Relaxed crystal structures

Cu2Ge3O8 (C2/m), relaxed in HSE06:
{"group": "C2/m", "cell": {"a": 9.814, "b": 5.629, "c": 4.942, "beta": 101.32}, "sites": [["Cu", "4i", 0.2806, 0, 0.9301], ["Ge", "2a", 0, 0, 0], ["Ge", "4h", 0, 0.2613, 0.5], ["O", "4i", 0.0952, 0, 0.3637], ["O", "4i", 0.396, 0, 0.6066], ["O", "8j", 0.1164, 0.2263, 0.8682]]}

GeTcO4 (I41md), relaxed in HSE06:
{"group": "I4_1md", "cell": {"a": 6.375, "c": 5.997}, "sites": [["Tc", "4a", 0, 0, 0], ["Ge", "4a", 0, 0, 0.5016], ["O", "8b", 0, 0.3103, 0.9909], ["O", "8b", 0, 0.3059, 0.5143]]}

GeTc2O6 (C2/m), relaxed in HSE06:
{"group": "C2/m", "cell": {"a": 4.888, "b": 8.216, "c": 4.436, "beta": 90.85}, "sites": [["Ge", "2a", 0, 0, 0], ["Tc", "4h", 0, 0.3398, 0.5], ["O", "4i", 0.6791, 0, 0.2358], ["O", "8j", 0.1595, 0.1615, 0.2481]]}

Fe2GeO5 (P42/mbc), relaxed in HSE06:
{"group": "P4_2/mbc", "cell": {"a": 7.762, "c": 5.9}, "sites": [["Ge", "4d", 0, 0.5, 0.25], ["Fe", "8h", 0.1467, 0.1774, 0], ["O", "8g", 0.6675, 0.1675, 0.25], ["O", "8h", 0.3929, 0.1188, 0], ["O", "4a", 0, 0, 0]]}

GeTc2O6 (Pbcn), relaxed in HSE06:
{"group": "Pbcn", "cell": {"a": 13.495, "b": 5.499, "c": 4.968}, "sites": [["Ge", "4c", 0, 0.1403, 0.25], ["Tc", "8d", 0.1631, 0.3542, 0.7477], ["O", "8d", 0.0842, 0.3729, 0.4048], ["O", "8d", 0.0735, 0.1108, 0.9276], ["O", "8d", 0.2562, 0.12, 0.5761]]}

Fe2GeO5 (P2/m), relaxed in HSE06:
{"group": "P2/m", "cell": {"a": 7.848, "b": 6.191, "c": 8.083, "beta": 90.53}, "sites": [["Ge", "2i", 0, 0.2396, 0], ["Fe", "2l", 0.5, 0.2555, 0.5], ["Fe", "2m", 0.1453, 0, 0.3341], ["Fe", "2n", 0.1433, 0.5, 0.3334], ["Fe", "2m", 0.356, 0, 0.8333], ["Ge", "2n", 0.3492, 0.5, 0.8416], ["O", "4o", 0.1163, 0.2506, 0.1947], ["O", "2m", 0.3668, 0, 0.4134], ["O", "2n", 0.3631, 0.5, 0.4126], ["O", "1c", 0, 0, 0.5], ["O", "1f", 0, 0.5, 0.5], ["O", "2m", 0.1324, 0, 0.9225], ["O", "2n", 0.1391, 0.5, 0.9253], ["O", "4o", 0.3647, 0.2673, 0.7214], ["O", "1d", 0.5, 0, 0], ["O", "1e", 0.5, 0.5, 0]]}

Fe2GeO5 (P2/m), relaxed in HSE06:
{"group": "P2/m", "cell": {"a": 8.004, "b": 3.051, "c": 8.223, "beta": 91.17}, "sites": [["Fe", "1b", 0, 0.5, 0], ["Fe", "1h", 0.5, 0.5, 0.5], ["Fe", "2m", 0.1433, 0, 0.3391], ["Ge", "2m", 0.3482, 0, 0.8486], ["O", "2n", 0.1198, 0.5, 0.2044], ["O", "2m", 0.3622, 0, 0.4259], ["O", "1c", 0, 0, 0.5], ["O", "2m", 0.1482, 0, 0.9186], ["O", "2n", 0.3779, 0.5, 0.738], ["O", "1d", 0.5, 0, 0]]}

Fe2GeO5 (Pmc21), relaxed in HSE06:
{"group": "Pmc2_1", "cell": {"a": 15.755, "b": 6.072, "c": 5.252}, "sites": [["Fe", "4c", 0.1104, 0.1499, 0.002], ["Fe", "4c", 0.2083, 0.3526, 0.5], ["Ge", "4c", 0.4017, 0.1531, 0.5176], ["O", "2a", 0, 0.1873, 0.9599], ["O", "4c", 0.1453, 0.123, 0.3488], ["O", "4c", 0.1722, 0.3775, 0.8447], ["O", "4c", 0.3195, 0.3284, 0.4389], ["O", "4c", 0.3915, 0.0899, 0.8409], ["O", "2b", 0.5, 0.2752, 0.4574]]}

Fe2GeO5 (Pmc21), relaxed in HSE06:
{"group": "Pmc2_1", "cell": {"a": 14.81, "b": 5.822, "c": 5.308}, "sites": [["Fe", "4c", 0.1185, 0.138, 0], ["Fe", "4c", 0.2295, 0.3825, 0.4795], ["Ge", "4c", 0.3897, 0.1656, 0.2076], ["O", "2a", 0, 0.1595, 0.9797], ["O", "2b", 0.5, 0.2559, 0.1557], ["O", "4c", 0.1629, 0.1338, 0.3394], ["O", "4c", 0.1758, 0.3667, 0.8117], ["O", "4c", 0.3167, 0.3949, 0.1924], ["O", "4c", 0.3672, 0.0749, 0.5192]]}
